Relaxed crystal structures

Cr2SiO6 (P42/mnm), relaxed in r2SCAN:
{"group": "P4_2/mnm", "cell": {"a": 4.33, "c": 8.501}, "sites": [["Si", "2a", 0, 0, 0], ["Cr", "4e", 0, 0, 0.3332], ["O", "4f", 0.2912, 0.2912, 0], ["O", "8j", 0.3082, 0.3082, 0.342]]}

VCr2B2 (P42/mnm), relaxed in r2SCAN:
{"group": "P4_2/mnm", "cell": {"a": 5.565, "c": 5.875}, "sites": [["V", "4f", 0.1785, 0.1785, 0], ["Cr", "4g", 0.3227, 0.6773, 0], ["Cr", "4d", 0, 0.5, 0.25], ["B", "8j", 0.3862, 0.3862, 0.2496]]}

VCrBeB2 (P42/mnm), relaxed in r2SCAN:
{"group": "P4_2/mnm", "cell": {"a": 5.379, "c": 6.014}, "sites": [["V", "4f", 0.1787, 0.1787, 0], ["Cr", "4g", 0.3219, 0.6781, 0], ["Be", "4d", 0, 0.5, 0.25], ["B", "8j", 0.3856, 0.3856, 0.2501]]}

VCrBeB2 (P42/mnm), no spin, relaxed in r2SCAN:
{"group": "P4_2/mnm", "cell": {"a": 5.321, "c": 6.013}, "sites": [["V", "4f", 0.1786, 0.1786, 0], ["Cr", "4g", 0.3214, 0.6786, 0], ["Be", "4d", 0, 0.5, 0.25], ["B", "8j", 0.3855, 0.3855, 0.2481]]}

TiCrBeB2 (P42/mnm), no spin, relaxed in r2SCAN:
{"group": "P4_2/mnm", "cell": {"a": 5.406, "c": 6.212}, "sites": [["Ti", "4f", 0.1837, 0.1837, 0], ["Cr", "4g", 0.3226, 0.6774, 0], ["Be", "4d", 0, 0.5, 0.25], ["B", "8j", 0.3886, 0.3886, 0.2475]]}

TiVCrB2 (P42/mnm), relaxed in r2SCAN:
{"group": "P4_2/mnm", "cell": {"a": 5.714, "c": 6.103}, "sites": [["V", "4f", 0.1808, 0.1808, 0], ["Ti", "4g", 0.3182, 0.6818, 0], ["Cr", "4d", 0, 0.5, 0.25], ["B", "8j", 0.3897, 0.3897, 0.2507]]}

CrB4 (P42/mnm), relaxed in r2SCAN:
{"group": "P4_2/mnm", "cell": {"a": 5.091, "c": 2.673}, "sites": [["Cr", "2a", 0, 0, 0], ["B", "8i", 0.396, 0.1529, 0]]}

CrAlSi2 (P42/mnm), relaxed in r2SCAN:
{"group": "P4_2/mnm", "cell": {"a": 6.311, "c": 5.958}, "sites": [["Cr", "4f", 0.3428, 0.3428, 0], ["Al", "4c", 0, 0.5, 0], ["Si", "8j", 0.1524, 0.1524, 0.2656]]}

VCr2B2 (Cmmm), relaxed in r2SCAN:
{"group": "Cmmm", "cell": {"a": 7.945, "b": 7.807, "c": 2.933}, "sites": [["V", "4g", 0.1797, 0, 0], ["Cr", "4i", 0, 0.3249, 0], ["Cr", "4f", 0.25, 0.25, 0.5], ["B", "4h", 0.388, 0, 0.5], ["B", "4j", 0, 0.1165, 0.5]]}

VCr2B2 (Pmma), relaxed in r2SCAN:
{"group": "Pmma", "cell": {"a": 2.935, "b": 2.936, "c": 10.901}, "sites": [["V", "2f", 0.25, 0.5, 0.8875], ["Cr", "2f", 0.25, 0.5, 0.6081], ["Cr", "2e", 0.25, 0, 0.2504], ["B", "2e", 0.25, 0, 0.0441], ["B", "2e", 0.25, 0, 0.4552]]}
